Relaxed structures from a DFT study of these cases:
- an In vacancy with added H near the interface of amorphous Al2O3 on bixbyite In2O3(001)
- an In vacancy near the interface of amorphous Al2O3 on bixbyite In2O3(001)

They can include metastable forms and reference structures, such as a clean host or a free molecule. Learned potentials proposed many of the starting structures, and made any amorphous part.

A periodic cell (Al44In47O138, charge +1), relaxed in r2SCAN:
229
Lattice="10.1571 0 0 0 10.1571 0 0 0 26.5713" pbc="T T T"
O 6.629 4.081 0.057
O 2.033 4.525 0.165
O 3.895 9.399 0.314
In 2.655 7.723 0.914
In 0.133 4.949 1.013
In 7.914 2.686 1.128
In 0.214 9.78 1.062
In 5.291 0.524 1.242
In 2.734 2.767 1.173
In 5.316 5.404 1.184
In 7.611 7.715 1.153
O 9.327 1.214 2.081
O 1.2 6.41 2.108
O 6.326 9.073 2.132
O 4.234 3.986 2.181
O 4.002 6.76 2.293
O 1.732 9.123 2.398
O 3.676 1.307 2.518
O 8.786 4.133 2.466
O 6.774 6.292 2.502
O 9.083 8.624 2.478
O 6.529 1.717 2.599
O 1.391 3.62 2.595
In 7.845 0.108 3.322
In 2.675 5.219 3.271
In 0.504 7.738 3.649
In 5.527 7.726 3.644
In 4.944 2.65 3.729
In 10.009 2.673 3.651
In 2.686 0.126 3.963
In 7.809 5.205 4.039
O 4.031 8.701 4.734
O 1.385 1.702 4.782
O 6.472 3.649 4.801
O 3.678 4.12 4.844
O 1.76 6.341 4.839
O 9.129 6.793 4.836
O 6.805 9.181 4.844
O 8.777 1.267 4.861
O 4.135 1.307 5.245
O 9.227 4.023 5.245
O 6.349 6.425 5.224
O 1.276 9.099 5.204
In 0.201 0.525 6.197
In 2.732 2.686 6.185
In 7.815 2.674 6.223
In 5.224 4.873 6.183
In 0.201 5.558 6.202
In 2.723 7.751 6.184
In 7.761 7.788 6.193
In 5.251 9.955 6.206
O 1.321 4.037 7.127
O 9.19 9.175 7.131
O 6.385 1.339 7.188
O 4.141 6.417 7.19
O 1.778 1.241 7.536
O 6.815 4.114 7.498
O 3.663 9.191 7.533
O 4.093 3.622 7.595
O 8.772 6.431 7.644
O 1.382 6.795 7.597
O 6.431 8.732 7.631
O 9.169 1.755 7.692
In 7.781 0.153 8.428
In 2.746 5.202 8.438
In 10.06 7.887 8.603
In 0.653 2.688 8.744
In 5.575 2.664 8.776
In 4.85 7.808 8.767
In 7.547 5.346 8.974
In 2.704 0.153 9.12
O 9.143 3.654 9.81
O 1.928 3.934 9.828
O 4.041 1.707 9.929
O 6.456 6.89 9.889
O 1.332 8.723 9.866
O 8.729 8.997 9.911
O 6.868 1.288 9.965
O 3.694 6.378 9.957
O 9.348 5.004 10.129
O 1.249 1.294 10.341
O 6.37 4.08 10.259
O 4.077 9.132 10.338
In 7.761 2.744 11.349
In 5.238 5.594 11.341
In 2.659 7.776 11.33
In 0.117 9.966 11.328
In 5.133 0.559 11.372
In 2.621 2.706 11.368
In 7.597 7.899 11.389
O 4.145 4.027 12.183
O 9.148 1.329 12.348
O 1.262 6.501 12.349
O 6.214 9.188 12.295
O 6.371 1.837 12.635
O 6.818 6.375 12.609
O 9.067 8.744 12.648
O 4.045 6.87 12.707
O 1.671 9.238 12.654
O 8.614 3.981 12.764
O 3.623 1.308 12.864
O 1.531 3.485 12.991
In 2.636 5.262 13.369
In 7.647 0.182 13.472
In 0.415 7.705 13.81
In 4.883 2.795 13.872
In 9.981 2.777 13.914
In 5.441 7.767 14.001
In 7.888 5.312 14.179
In 2.503 0.116 14.29
O 3.913 4.42 14.832
O 8.919 6.993 14.917
O 6.958 8.965 14.878
O 4.102 9.097 15.049
O 1.026 1.438 15.139
O 6.685 3.6 15.098
O 8.648 1.143 15.212
O 5.792 1.274 15.178
O 6.133 6.197 15.278
O 2.068 6.319 15.261
O 9.347 4.19 15.41
O 1.071 8.932 15.445
Al 7.236 2.045 15.796
Al 7.973 8.088 15.953
Al 4.733 0.23 16.085
Al 10.106 0.204 16.119
Al 5.957 4.755 16.236
O 3.329 1.266 16.317
Al 3.065 5.013 16.293
O 1.632 3.936 16.473
Al 1.685 7.386 16.662
Al 1.867 2.143 16.772
Al 0.075 4.819 16.777
O 9.093 9.082 16.938
O 4.599 4.112 17.169
O 0.153 6.55 17.273
O 7.418 4.9 17.38
O 7.003 7.65 17.357
O 5.609 10.005 17.535
O 0.574 1.12 17.57
O 7.31 2.112 17.563
O 3.018 6.28 17.597
O 1.413 8.593 18.004
Al 9.818 8.132 18.349
Al 7.993 3.532 18.416
O 9.766 3.999 18.395
Al 7.422 6.326 18.39
Al 5.837 8.451 18.48
O 2.383 2.814 18.552
Al 4.106 3.229 18.598
Al 6.516 0.88 18.711
O 4.162 8.233 18.971
O 5.911 6.507 19.25
Al 0.703 0.715 19.299
Al 3.776 6.423 19.295
Al 2.55 8.763 19.312
O 4.986 1.843 19.397
O 8.731 6.963 19.438
Al 1.058 3.592 19.49
O 6.805 9.432 19.576
O 9.709 9.513 19.646
O 6.894 3.941 19.721
O 4.17 4.586 19.717
O 2.402 0.286 19.799
O 7.683 1.458 20.042
O 2.163 7.253 20.125
O 0.244 2.179 20.23
Al 5.864 5.282 20.606
O 1.784 4.714 20.66
Al 8.191 9.865 20.666
Al 3.91 1.011 20.773
Al 6.465 2.567 20.907
O 4.348 6.338 21.216
Al 8.461 6.818 21.24
O 3.07 2.428 21.544
Al 3.591 4.227 21.494
Al 1.514 6.314 21.452
Al 9.276 2.281 21.646
O 5.531 1.204 21.735
O 7.204 5.724 21.73
O 5.408 3.925 21.787
O 7.828 8.399 21.806
O 3.713 9.476 21.777
O 9.956 6.16 21.958
O 9.111 0.544 22.056
O 7.754 2.991 22.084
Al 3.966 7.723 22.214
O 0.181 3.382 22.611
O 2.322 7.298 22.758
Al 1.873 2.792 22.917
O 1.448 0.923 22.951
Al 6.863 4.218 23.067
O 2.79 4.466 23.087
Al 2.903 10.136 23.19
Al 10.123 0.038 23.404
Al 9.893 4.971 23.373
Al 6.92 8.298 23.363
Al 5.7 1.166 23.475
O 5.188 7.762 23.53
O 0.065 8.524 23.937
O 6.873 10.012 24.009
O 4.082 0.886 24.124
O 6.145 2.717 24.149
O 8.354 4.68 24.132
O 6.015 5.363 24.181
O 7.893 7.325 24.444
O 0.843 5.816 24.503
Al 1.71 7.631 24.483
O 2.486 9.276 24.62
O 1.716 2.983 24.695
O 9.48 1.004 24.809
Al 4.842 6.48 24.902
Al 2.417 4.77 24.966
Al 7.444 5.716 25.322
O 3.125 6.756 25.334
Al 7.905 0.333 25.393
Al 9.407 7.736 25.386
Al 0.478 2.159 25.602
Al 5.365 3.194 25.642
O 4.221 4.571 25.566
Al 3.225 0.4 25.734
O 6.027 6.763 26.29
O 0.861 8.017 26.297
O 8.585 9.118 26.317
O 4.26 1.946 26.434
O 6.931 1.218 26.499
O 8.79 6.303 26.536
O 1.601 1.076 26.559
O 9.636 3.202 26.554

A periodic cell (Al44In47O138, charge +1), relaxed in r2SCAN:
229
Lattice="10.1571 0 0 0 10.1571 0 0 0 26.5713" pbc="T T T"
O 6.637 4.092 0.044
O 2.056 4.524 0.159
O 3.901 9.398 0.311
In 2.656 7.726 0.914
In 0.142 4.951 1.011
In 7.919 2.692 1.121
In 0.215 9.782 1.052
In 5.291 0.527 1.246
In 2.74 2.76 1.177
In 5.321 5.404 1.185
In 7.616 7.715 1.155
O 9.327 1.218 2.054
O 1.21 6.412 2.096
O 6.328 9.074 2.123
O 4.243 3.982 2.184
O 4.008 6.76 2.285
O 8.786 4.138 2.448
O 1.735 9.131 2.388
O 3.679 1.309 2.519
O 6.778 6.291 2.498
O 9.087 8.631 2.467
O 6.524 1.727 2.594
O 1.391 3.623 2.582
In 7.842 0.114 3.308
In 2.695 5.211 3.263
In 10.008 2.666 3.639
In 0.51 7.749 3.637
In 5.53 7.722 3.639
In 4.939 2.651 3.751
In 2.683 0.139 3.966
In 7.811 5.196 4.036
O 4.038 8.708 4.72
O 8.772 1.262 4.831
O 1.385 1.714 4.781
O 6.472 3.653 4.812
O 1.794 6.361 4.802
O 9.134 6.788 4.805
O 6.8 9.184 4.829
O 3.674 4.117 4.862
O 9.24 4.007 5.214
O 6.352 6.419 5.222
O 1.282 9.11 5.191
O 4.12 1.308 5.255
In 0.282 5.533 6.122
In 0.197 0.53 6.186
In 2.71 2.681 6.226
In 7.81 2.674 6.226
In 5.23 4.868 6.22
In 2.753 7.769 6.176
In 7.762 7.795 6.157
In 5.251 9.95 6.204
O 9.198 9.116 7.104
O 6.366 1.325 7.173
O 1.307 4.043 7.16
O 4.144 6.417 7.196
O 8.754 6.167 7.402
O 6.773 4.067 7.539
O 1.401 6.851 7.539
O 3.69 9.2 7.542
O 1.734 1.264 7.572
O 9.152 1.687 7.612
O 4.059 3.624 7.625
O 6.461 8.706 7.623
In 7.774 0.157 8.418
In 2.717 5.222 8.45
In 0.065 8.078 8.61
In 5.542 2.623 8.778
In 0.492 2.752 8.816
O 9.253 6.256 8.821
In 4.901 7.775 8.769
In 2.738 0.208 9.117
In 7.622 5.02 9.175
O 8.953 3.52 9.767
O 1.866 3.986 9.865
O 6.515 6.77 9.859
O 1.435 8.805 9.921
O 8.792 9.116 9.916
O 6.791 1.21 9.958
O 4.01 1.727 9.966
O 3.698 6.389 9.965
O 4.14 9.135 10.327
O 1.238 1.343 10.357
O 6.239 3.968 10.363
In 7.839 2.684 11.325
In 5.243 5.592 11.343
In 7.629 7.895 11.302
In 5.165 0.555 11.373
In 2.607 2.722 11.374
In 2.718 7.808 11.354
In 0.15 10.001 11.354
O 4.114 4.047 12.216
O 6.251 9.156 12.287
O 9.192 1.313 12.414
O 1.308 6.524 12.357
O 6.417 1.809 12.641
O 6.863 6.371 12.584
O 9.084 8.719 12.619
O 4.084 6.876 12.719
O 1.695 9.255 12.679
O 8.634 3.97 12.792
O 3.637 1.322 12.873
O 1.539 3.503 13.028
In 2.659 5.283 13.391
In 7.676 0.162 13.467
In 4.921 2.799 13.848
In 0.432 7.722 13.802
In 9.982 2.778 13.942
In 5.482 7.787 13.985
In 7.92 5.321 14.173
In 2.521 0.133 14.308
O 3.972 4.45 14.857
O 8.935 7.011 14.915
O 6.974 8.983 14.896
O 4.122 9.101 15.046
O 6.7 3.6 15.089
O 8.656 1.134 15.234
O 5.788 1.289 15.195
O 1.032 1.446 15.159
O 6.165 6.21 15.266
O 2.079 6.315 15.275
O 9.35 4.19 15.441
O 1.079 8.933 15.458
Al 7.244 2.044 15.799
Al 7.983 8.089 15.963
Al 4.74 0.23 16.092
Al 10.108 0.204 16.134
Al 5.938 4.754 16.204
O 3.325 1.252 16.336
Al 3.077 5.019 16.308
O 1.645 3.938 16.483
Al 1.689 7.397 16.664
Al 1.87 2.14 16.788
Al 0.089 4.823 16.796
O 9.098 9.078 16.955
O 4.604 4.114 17.183
O 0.161 6.553 17.281
O 7.404 4.901 17.372
O 6.997 7.65 17.357
O 5.614 10.007 17.543
O 0.574 1.121 17.585
O 7.315 2.113 17.568
O 3.025 6.287 17.608
O 1.415 8.595 18.015
Al 7.989 3.541 18.409
O 9.767 4.003 18.406
Al 7.412 6.322 18.387
Al 9.821 8.128 18.361
Al 5.838 8.455 18.486
O 2.385 2.816 18.561
Al 4.11 3.23 18.607
Al 6.524 0.881 18.715
O 4.165 8.239 18.983
Al 0.704 0.711 19.31
Al 3.782 6.427 19.303
O 5.906 6.508 19.254
Al 2.552 8.765 19.322
O 4.992 1.846 19.404
O 8.724 6.958 19.437
Al 1.057 3.59 19.499
O 6.811 9.432 19.579
O 6.897 3.945 19.723
O 4.17 4.588 19.724
O 9.713 9.507 19.66
O 2.404 0.288 19.807
O 7.686 1.457 20.05
O 2.166 7.254 20.133
O 0.246 2.177 20.239
Al 5.863 5.281 20.609
O 1.782 4.713 20.666
Al 8.193 9.864 20.672
Al 3.912 1.011 20.776
Al 6.464 2.566 20.907
O 4.35 6.339 21.222
Al 8.457 6.815 21.24
O 3.07 2.428 21.547
Al 3.59 4.227 21.496
Al 1.512 6.313 21.458
Al 9.27 2.28 21.648
O 5.531 1.202 21.736
O 7.198 5.725 21.738
O 5.407 3.923 21.789
O 7.829 8.398 21.808
O 3.713 9.476 21.78
O 9.952 6.157 21.96
O 9.108 0.544 22.063
O 7.75 2.992 22.086
Al 3.962 7.724 22.215
O 0.176 3.38 22.616
O 2.319 7.298 22.762
Al 1.869 2.792 22.914
O 1.447 0.922 22.951
Al 6.855 4.216 23.068
O 2.789 4.468 23.086
Al 2.902 10.137 23.191
Al 10.123 0.037 23.407
Al 9.884 4.969 23.376
Al 6.923 8.3 23.364
Al 5.701 1.165 23.475
O 5.189 7.77 23.53
O 0.06 8.522 23.935
O 6.875 10.013 24.009
O 4.083 0.884 24.125
O 6.143 2.717 24.147
O 8.342 4.68 24.133
O 5.996 5.359 24.187
O 7.886 7.317 24.443
O 0.84 5.81 24.503
Al 1.706 7.631 24.487
O 2.485 9.275 24.62
O 1.722 2.981 24.692
O 9.482 1.004 24.813
Al 4.845 6.506 24.902
Al 2.418 4.769 24.954
Al 7.437 5.707 25.333
O 3.126 6.753 25.329
Al 7.905 0.337 25.394
Al 9.4 7.733 25.383
Al 0.484 2.16 25.6
Al 5.374 3.183 25.646
O 4.223 4.56 25.567
Al 3.227 0.399 25.734
O 6.024 6.767 26.29
O 0.86 8.013 26.289
O 8.581 9.118 26.311
O 4.263 1.944 26.435
O 6.927 1.232 26.49
O 9.645 3.214 26.541
O 8.789 6.303 26.535
O 1.607 1.077 26.556

A periodic cell (Al44In47O138, charge +1), relaxed in r2SCAN:
229
Lattice="10.1571 0 0 0 10.1571 0 0 0 26.5713" pbc="T T T"
O 6.569 4.109 0.043
O 2.007 4.517 0.197
O 3.9 9.466 0.322
In 2.678 7.776 0.939
In 7.904 2.717 1.105
In 0.123 4.971 1.053
In 0.218 9.832 1.053
In 5.301 0.577 1.242
In 2.728 2.793 1.215
In 5.348 5.451 1.242
In 7.618 7.764 1.151
O 9.327 1.258 2.061
O 1.221 6.446 2.108
O 6.324 9.112 2.125
O 4.23 4.031 2.193
O 4.014 6.802 2.319
O 1.734 9.176 2.389
O 3.68 1.347 2.528
O 8.763 4.155 2.452
O 6.796 6.345 2.506
O 9.09 8.677 2.455
O 6.522 1.766 2.596
O 1.382 3.656 2.63
In 7.84 0.143 3.318
In 2.677 5.256 3.303
In 0.497 7.773 3.634
In 9.997 2.691 3.665
In 5.528 7.774 3.663
In 4.936 2.689 3.757
In 2.678 0.167 3.977
In 7.805 5.238 4.042
O 4.013 8.739 4.741
O 8.764 1.29 4.846
O 1.37 1.722 4.806
O 6.463 3.693 4.816
O 1.742 6.377 4.849
O 9.114 6.828 4.771
O 6.804 9.207 4.841
O 3.674 4.152 4.874
O 9.224 4.049 5.226
O 6.328 6.453 5.215
O 1.262 9.128 5.189
O 4.113 1.347 5.262
In 0.176 0.509 6.21
In 2.698 2.721 6.215
In 7.806 2.73 6.227
In 5.236 4.917 6.23
In 0.169 5.608 6.199
In 2.683 7.789 6.2
In 7.765 7.788 6.197
In 5.244 9.982 6.197
O 6.367 1.38 7.157
O 1.276 4.07 7.151
O 4.104 6.452 7.181
O 9.2 9.125 7.168
O 8.736 6.361 7.51
O 3.654 9.219 7.526
O 1.722 1.301 7.58
O 9.147 1.729 7.602
O 4.053 3.672 7.63
O 6.812 4.159 7.562
O 1.349 6.841 7.623
O 6.421 8.764 7.614
In 7.776 0.181 8.371
In 2.68 5.251 8.415
In 5.602 2.726 8.733
In 4.863 7.805 8.732
In 0.51 2.76 8.771
In 9.953 7.782 8.753
In 2.666 0.158 9.078
In 7.827 5.258 9.119
O 8.962 3.534 9.678
O 6.392 6.838 9.839
O 6.785 1.264 9.922
O 4.062 1.704 9.862
O 1.835 4.016 9.868
O 3.627 6.402 9.946
O 1.314 8.787 9.872
O 8.724 9.294 9.95
O 6.343 4.061 10.346
O 9.124 6.535 10.265
O 4.067 9.152 10.316
O 1.255 1.373 10.392
In 2.742 2.712 11.17
In 7.819 2.691 11.185
In 5.233 5.628 11.237
In 5.205 0.521 11.272
In 2.634 7.812 11.264
In 7.747 7.799 11.255
In 0.11 10.029 11.299
O 3.993 4.1 12.168
O 6.282 9.139 12.237
O 9.004 4.393 12.42
O 1.336 6.5 12.427
O 9.139 1.456 12.451
O 6.41 1.869 12.597
O 0.164 4.041 12.644
O 6.84 6.319 12.604
O 4.114 6.947 12.643
O 1.657 9.24 12.65
O 9.07 8.831 12.658
O 3.547 1.38 12.806
In 7.629 0.151 13.427
In 2.808 5.462 13.409
In 4.878 2.753 13.82
In 0.37 7.758 13.766
In 5.544 7.777 13.927
In 9.9 2.565 14.137
In 7.868 5.362 14.169
In 2.572 0.048 14.253
O 3.659 4.168 14.778
O 8.912 7.008 14.9
O 6.983 8.982 14.909
O 4.156 9.05 14.988
O 1.083 1.361 15.127
O 6.697 3.575 15.064
O 5.765 1.234 15.164
O 6.056 6.131 15.242
O 8.656 1.128 15.261
O 9.285 4.177 15.325
O 2.192 6.293 15.307
O 1.097 8.874 15.46
Al 7.188 1.996 15.797
Al 7.997 8.092 15.981
Al 4.76 0.136 16.094
Al 0.019 0.106 16.162
O 3.341 1.164 16.306
Al 6.032 4.74 16.269
Al 3.011 4.907 16.298
O 1.536 3.844 16.417
Al 0.008 4.763 16.748
Al 1.66 7.293 16.696
Al 1.92 2.081 16.783
O 9.124 9.053 16.977
O 4.608 4.087 17.09
O 0.092 6.49 17.215
O 7.465 4.859 17.395
O 7.045 7.581 17.361
O 0.629 1.065 17.57
O 7.245 2.068 17.553
O 5.577 9.884 17.574
O 2.815 6.079 17.686
O 1.442 8.497 18.043
O 9.744 3.919 18.344
Al 7.98 3.443 18.442
Al 7.57 6.302 18.416
Al 9.853 8.112 18.405
O 2.439 2.8 18.483
Al 4.166 3.21 18.559
Al 5.841 8.289 18.579
Al 6.487 0.804 18.719
O 4.124 8.002 18.977
Al 0.736 0.692 19.314
O 4.991 1.812 19.377
Al 1.083 3.584 19.396
Al 3.393 6.242 19.404
O 6.176 6.582 19.397
Al 2.579 8.71 19.373
O 8.875 6.933 19.469
O 6.796 9.398 19.609
O 9.727 9.517 19.646
O 6.902 3.918 19.722
O 4.269 4.571 19.659
O 2.442 0.265 19.776
O 7.7 1.452 20.009
O 0.29 2.184 20.2
O 2.087 7.293 20.292
O 1.874 4.816 20.375
Al 5.913 5.309 20.605
Al 8.21 9.833 20.674
Al 3.924 1.012 20.778
Al 6.475 2.562 20.909
O 4.28 6.272 21.221
Al 8.54 6.78 21.275
Al 3.653 4.242 21.434
O 3.09 2.47 21.521
Al 9.269 2.271 21.601
O 5.537 1.212 21.727
Al 1.634 6.172 21.659
O 5.425 3.936 21.785
O 7.273 5.677 21.752
O 7.878 8.368 21.811
O 3.73 9.488 21.769
O 9.137 0.54 22.031
O 10.023 6.106 22.011
O 7.753 2.958 22.086
Al 3.979 7.722 22.207
O 0.15 3.388 22.545
Al 1.831 2.832 22.832
O 2.541 4.667 22.802
O 1.472 0.952 22.916
O 2.376 7.36 22.858
Al 6.905 4.222 23.074
Al 2.918 10.145 23.197
Al 10.147 0.063 23.401
Al 9.907 4.953 23.419
Al 6.944 8.29 23.364
Al 5.726 1.177 23.474
O 5.21 7.753 23.503
O 0.078 8.555 23.945
O 6.901 10.021 23.988
O 4.103 0.909 24.111
O 6.155 2.733 24.142
O 8.377 4.653 24.172
O 6.063 5.389 24.156
O 7.919 7.324 24.444
Al 1.73 7.709 24.546
O 1.707 3.091 24.606
O 0.83 5.851 24.553
O 2.471 9.358 24.656
O 9.504 1.05 24.787
Al 4.827 6.435 24.898
Al 2.35 4.847 25.044
Al 7.449 5.729 25.33
Al 7.93 0.362 25.379
O 4.154 4.593 25.352
O 3.126 6.813 25.409
Al 9.42 7.749 25.391
Al 0.496 2.233 25.576
Al 5.315 3.259 25.589
Al 3.24 0.471 25.743
O 6.01 6.758 26.283
O 0.867 8.06 26.307
O 8.597 9.144 26.296
O 4.253 2.01 26.422
O 1.615 1.161 26.535
O 6.948 1.227 26.491
O 9.627 3.248 26.529
O 8.786 6.33 26.552

A periodic cell (Al44In47O138, charge +1), relaxed in r2SCAN:
229
Lattice="10.1571 0 0 0 10.1571 0 0 0 26.5713" pbc="T T T"
O 6.651 4.109 0.043
O 2.096 4.524 0.152
O 3.902 9.377 0.311
In 2.642 7.732 0.945
In 0.154 4.947 1.025
In 7.929 2.699 1.142
In 0.21 9.791 1.065
In 2.75 2.751 1.194
In 5.307 5.413 1.189
In 7.62 7.719 1.173
In 5.287 0.516 1.266
O 9.326 1.23 2.064
O 1.212 6.409 2.101
O 6.328 9.077 2.136
O 4.245 3.98 2.187
O 3.997 6.759 2.299
O 1.729 9.134 2.397
O 3.68 1.302 2.532
O 8.796 4.147 2.457
O 6.767 6.293 2.493
O 9.091 8.644 2.463
O 6.528 1.727 2.595
O 1.392 3.628 2.579
In 7.846 0.116 3.338
In 2.687 5.219 3.304
In 10.014 2.677 3.67
In 0.502 7.744 3.652
In 5.525 7.73 3.667
In 4.949 2.658 3.761
In 2.683 0.136 3.989
In 7.809 5.216 4.041
O 4.019 8.707 4.74
O 1.385 1.708 4.795
O 6.477 3.664 4.811
O 1.753 6.355 4.842
O 9.118 6.806 4.774
O 6.806 9.178 4.844
O 8.78 1.272 4.851
O 3.686 4.126 4.867
O 9.238 4.029 5.226
O 6.341 6.429 5.215
O 1.268 9.109 5.198
O 4.126 1.319 5.259
In 0.19 0.5 6.225
In 2.717 2.699 6.221
In 7.818 2.709 6.24
In 5.253 4.891 6.234
In 0.18 5.584 6.211
In 2.696 7.772 6.215
In 7.775 7.774 6.207
In 5.256 9.963 6.211
O 6.374 1.363 7.172
O 1.302 4.055 7.151
O 4.123 6.436 7.182
O 9.207 9.122 7.175
O 8.755 6.356 7.512
O 3.667 9.21 7.533
O 1.749 1.282 7.562
O 9.164 1.725 7.622
O 4.08 3.649 7.623
O 6.83 4.138 7.552
O 1.365 6.818 7.625
O 6.438 8.749 7.623
In 7.785 0.182 8.402
In 2.716 5.232 8.425
In 4.878 7.801 8.748
In 0.55 2.743 8.784
In 5.604 2.717 8.784
In 9.979 7.774 8.759
In 2.708 0.186 9.106
In 7.825 5.254 9.103
O 9.039 3.6 9.703
O 6.418 6.832 9.845
O 6.832 1.298 9.937
O 4.052 1.735 9.938
O 1.908 3.981 9.867
O 1.349 8.774 9.864
O 8.737 9.241 9.941
O 3.663 6.392 9.951
O 6.385 4.08 10.312
O 9.129 6.525 10.276
O 4.103 9.152 10.32
O 1.28 1.353 10.351
In 5.221 0.547 11.314
In 7.882 2.767 11.278
In 5.265 5.614 11.277
In 2.673 7.814 11.291
In 7.756 7.796 11.288
In 0.15 10.005 11.297
In 2.659 2.715 11.368
O 4.175 4.059 12.202
O 6.316 9.142 12.221
O 9.236 1.366 12.364
O 1.345 6.517 12.379
O 6.462 1.815 12.597
O 6.814 6.376 12.629
O 1.708 9.258 12.649
O 4.076 6.898 12.676
O 9.116 8.786 12.655
O 3.677 1.325 12.85
O 8.684 3.991 12.781
O 1.616 3.519 13.039
In 7.716 0.176 13.409
In 2.732 5.297 13.396
In 4.973 2.797 13.804
In 0.443 7.749 13.784
In 10.03 2.792 13.908
In 5.51 7.814 13.916
In 7.94 5.319 14.167
In 2.542 0.137 14.269
O 4.094 4.513 14.881
O 8.94 7.026 14.884
O 6.978 9.016 14.865
O 4.146 9.113 15.005
O 1.048 1.442 15.133
O 6.718 3.612 15.054
O 8.674 1.139 15.204
O 5.801 1.311 15.179
O 2.11 6.306 15.269
O 6.205 6.26 15.269
O 9.365 4.184 15.425
O 1.106 8.931 15.449
Al 7.269 2.055 15.776
Al 7.966 8.094 15.93
Al 4.755 0.238 16.063
Al 10.116 0.202 16.106
Al 5.87 4.756 16.124
O 3.335 1.252 16.315
Al 3.092 5.024 16.312
O 1.664 3.933 16.454
Al 1.696 7.399 16.648
Al 1.88 2.135 16.771
Al 0.104 4.819 16.777
O 9.099 9.073 16.921
O 4.598 4.11 17.191
O 7.373 4.902 17.334
O 0.166 6.55 17.253
O 6.987 7.667 17.338
O 7.325 2.114 17.549
O 5.613 10.02 17.524
O 0.579 1.118 17.562
O 3.029 6.293 17.606
O 1.406 8.589 18.005
Al 9.81 8.126 18.335
Al 7.973 3.562 18.376
O 9.763 4.007 18.381
Al 7.385 6.319 18.351
Al 5.829 8.47 18.469
O 2.377 2.817 18.551
Al 4.102 3.231 18.608
Al 6.524 0.891 18.699
O 4.159 8.255 18.975
O 5.888 6.508 19.234
Al 0.695 0.714 19.291
Al 3.79 6.437 19.297
Al 2.541 8.766 19.311
O 4.988 1.849 19.399
O 8.704 6.951 19.409
Al 1.046 3.591 19.487
O 6.806 9.438 19.565
O 9.701 9.509 19.636
O 6.894 3.951 19.71
O 4.16 4.59 19.725
O 2.393 0.29 19.795
O 7.68 1.459 20.046
O 2.166 7.256 20.128
O 0.234 2.179 20.224
Al 5.855 5.285 20.599
O 1.768 4.713 20.659
Al 8.19 9.867 20.657
Al 3.902 1.01 20.77
Al 6.457 2.569 20.896
O 4.353 6.352 21.213
Al 8.444 6.811 21.217
Al 1.499 6.314 21.447
O 3.058 2.426 21.54
Al 3.579 4.222 21.488
Al 9.254 2.284 21.633
O 5.522 1.205 21.731
O 7.178 5.735 21.738
O 5.397 3.926 21.782
O 7.832 8.4 21.791
O 3.699 9.485 21.774
O 9.936 6.157 21.948
O 9.104 0.547 22.053
O 7.737 2.999 22.081
Al 3.949 7.733 22.199
O 0.16 3.381 22.61
O 2.307 7.3 22.751
Al 1.855 2.793 22.909
O 1.44 0.922 22.959
Al 6.828 4.215 23.069
O 2.784 4.466 23.075
Al 2.896 10.138 23.193
Al 10.111 0.043 23.405
Al 9.861 4.971 23.37
Al 6.938 8.314 23.35
Al 5.696 1.165 23.468
O 5.194 7.799 23.508
O 0.048 8.528 23.94
O 6.88 10.022 24.004
O 4.082 0.878 24.129
O 6.137 2.717 24.143
O 8.31 4.691 24.127
O 5.939 5.35 24.212
O 7.867 7.317 24.446
O 0.83 5.803 24.493
Al 1.697 7.622 24.483
O 2.493 9.258 24.617
O 1.715 2.988 24.684
O 9.477 1.016 24.811
Al 2.426 4.773 24.93
Al 4.862 6.594 24.887
O 3.134 6.715 25.287
Al 7.899 0.354 25.397
Al 7.419 5.698 25.356
Al 9.387 7.739 25.388
Al 0.488 2.161 25.6
O 4.217 4.493 25.589
Al 3.229 0.384 25.739
Al 5.407 3.133 25.677
O 6.011 6.783 26.293
O 0.863 8.002 26.284
O 8.573 9.131 26.313
O 6.911 1.274 26.472
O 4.265 1.915 26.451
O 9.658 3.224 26.545
O 8.782 6.309 26.538
O 1.608 1.072 26.552
